Relaxed structures from a DFT study of Li on Ir's site at the coherent twin boundary on (111) in Ir (Fm-3m)

They can include metastable forms and reference structures, such as a clean host or a free molecule. Learned potentials proposed many of the starting structures, and made any amorphous part.

A guest at one site (Ir191Li), relaxed in r2SCAN:
192
Lattice="8.1569 -4.7094 0 0 9.4187 0 0 0 35.5277" pbc="T T T"
Ir 4.078 -2.355 -0.003
Ir 6.809 -2.375 -0.003
Li 0 0 -0.003
Ir 2.696 0 -0.003
Ir 5.438 0 -0.003
Ir 1.348 2.335 -0.003
Ir 4.078 2.355 -0.003
Ir 6.809 2.375 -0.003
Ir 0 4.709 -0.003
Ir 2.719 4.709 -0.003
Ir 5.461 4.709 -0.003
Ir 1.348 7.084 -0.003
Ir 5.452 -3.148 2.2
Ir 1.354 -0.781 2.208
Ir 4.077 -0.789 2.211
Ir 6.801 -0.784 2.211
Ir 0 1.563 2.208
Ir 2.705 1.562 2.2
Ir 5.435 1.573 2.211
Ir 1.356 3.925 2.211
Ir 4.08 3.921 2.211
Ir 6.803 3.928 2.208
Ir 0 6.296 2.2
Ir 2.721 6.282 2.211
Ir 6.8 -3.926 4.434
Ir 2.72 -1.57 4.44
Ir 5.443 -1.571 4.433
Ir 1.357 0.783 4.434
Ir 4.074 0.781 4.433
Ir 6.796 0.79 4.433
Ir 0 3.141 4.44
Ir 2.713 3.138 4.433
Ir 5.437 3.139 4.44
Ir 1.361 5.5 4.433
Ir 4.082 5.49 4.433
Ir 0 7.852 4.434
Ir 4.075 -2.352 6.635
Ir 6.796 -2.355 6.647
Ir 0 0 6.64
Ir 2.719 0.001 6.647
Ir 5.438 0 6.645
Ir 1.361 2.354 6.647
Ir 4.082 2.357 6.635
Ir 6.798 2.354 6.647
Ir 0 4.705 6.635
Ir 2.719 4.709 6.645
Ir 5.438 4.71 6.647
Ir 1.359 7.063 6.647
Ir 5.439 -3.14 8.873
Ir 1.359 -0.785 8.874
Ir 4.078 -0.785 8.874
Ir 6.797 -0.785 8.874
Ir 0 1.569 8.874
Ir 2.718 1.569 8.873
Ir 5.438 1.57 8.874
Ir 1.359 3.924 8.874
Ir 4.079 3.925 8.874
Ir 6.798 3.925 8.874
Ir 0 6.28 8.873
Ir 2.719 6.279 8.874
Ir 4.078 -2.355 11.103
Ir 6.798 -2.354 11.106
Ir 0 0 11.106
Ir 2.719 -0.001 11.106
Ir 5.438 0 11.103
Ir 1.359 2.355 11.106
Ir 4.078 2.355 11.103
Ir 6.797 2.355 11.106
Ir 0 4.709 11.103
Ir 2.719 4.709 11.103
Ir 5.438 4.709 11.106
Ir 1.36 7.064 11.106
Ir 6.797 -3.924 13.315
Ir 2.72 -1.57 13.315
Ir 5.437 -1.57 13.314
Ir 1.36 0.785 13.315
Ir 4.079 0.785 13.314
Ir 6.798 0.784 13.314
Ir 0 3.14 13.315
Ir 2.719 3.14 13.314
Ir 5.437 3.139 13.315
Ir 1.359 5.494 13.314
Ir 4.078 5.495 13.314
Ir 0 7.849 13.315
Ir 5.438 -3.14 15.539
Ir 1.36 -0.785 15.539
Ir 4.078 -0.785 15.539
Ir 6.798 -0.785 15.539
Ir 0 1.57 15.539
Ir 2.719 1.57 15.539
Ir 5.438 1.57 15.539
Ir 1.359 3.925 15.539
Ir 4.078 3.924 15.539
Ir 6.797 3.924 15.539
Ir 0 6.28 15.539
Ir 2.719 6.279 15.539
Ir 4.078 -2.355 17.76
Ir 6.797 -2.355 17.76
Ir 0 0 17.76
Ir 2.719 0 17.76
Ir 5.438 0 17.76
Ir 1.36 2.355 17.76
Ir 4.078 2.355 17.76
Ir 6.797 2.355 17.76
Ir 0 4.709 17.76
Ir 2.719 4.709 17.76
Ir 5.438 4.709 17.76
Ir 1.36 7.064 17.76
Ir 6.797 -3.924 19.982
Ir 2.719 -1.57 19.982
Ir 5.438 -1.57 19.982
Ir 1.36 0.785 19.982
Ir 4.078 0.785 19.982
Ir 6.798 0.785 19.982
Ir 0 3.139 19.982
Ir 2.719 3.139 19.982
Ir 5.438 3.14 19.982
Ir 1.359 5.494 19.982
Ir 4.078 5.494 19.982
Ir 0 7.849 19.982
Ir 5.437 -3.139 22.206
Ir 1.36 -0.785 22.206
Ir 4.079 -0.785 22.206
Ir 6.798 -0.784 22.206
Ir 0 1.57 22.206
Ir 2.72 1.57 22.206
Ir 5.437 1.57 22.206
Ir 1.359 3.925 22.206
Ir 4.078 3.924 22.206
Ir 6.797 3.924 22.206
Ir 0 6.278 22.206
Ir 2.719 6.279 22.206
Ir 4.078 -2.355 24.418
Ir 6.797 -2.355 24.415
Ir 0 0 24.415
Ir 2.719 0.001 24.415
Ir 5.438 0 24.418
Ir 1.36 2.355 24.415
Ir 4.078 2.355 24.418
Ir 6.798 2.354 24.415
Ir 0 4.709 24.418
Ir 2.719 4.709 24.418
Ir 5.438 4.71 24.415
Ir 1.359 7.063 24.415
Ir 6.798 -3.925 26.647
Ir 2.718 -1.569 26.648
Ir 5.438 -1.57 26.647
Ir 1.359 0.785 26.647
Ir 4.078 0.785 26.647
Ir 6.797 0.785 26.647
Ir 0 3.139 26.648
Ir 2.719 3.139 26.647
Ir 5.439 3.14 26.648
Ir 1.359 5.495 26.647
Ir 4.079 5.494 26.647
Ir 0 7.85 26.647
Ir 4.082 -2.357 28.885
Ir 6.798 -2.354 28.874
Ir 0 0 28.88
Ir 2.719 -0.001 28.874
Ir 5.438 0 28.876
Ir 1.359 2.355 28.874
Ir 4.075 2.352 28.885
Ir 6.796 2.355 28.874
Ir 0 4.714 28.885
Ir 2.719 4.709 28.876
Ir 5.438 4.708 28.874
Ir 1.361 7.064 28.874
Ir 5.437 -3.139 31.081
Ir 1.357 -0.783 31.087
Ir 4.074 -0.781 31.088
Ir 6.796 -0.79 31.088
Ir 0 1.567 31.087
Ir 2.72 1.57 31.081
Ir 5.443 1.571 31.088
Ir 1.361 3.919 31.088
Ir 4.082 3.929 31.088
Ir 6.8 3.926 31.087
Ir 0 6.278 31.081
Ir 2.713 6.281 31.088
Ir 6.803 -3.928 33.313
Ir 2.705 -1.562 33.321
Ir 5.435 -1.573 33.31
Ir 1.354 0.781 33.313
Ir 4.077 0.789 33.31
Ir 6.801 0.784 33.31
Ir 0 3.123 33.321
Ir 2.721 3.136 33.31
Ir 5.452 3.148 33.321
Ir 1.356 5.494 33.31
Ir 4.08 5.498 33.31
Ir 0 7.856 33.313
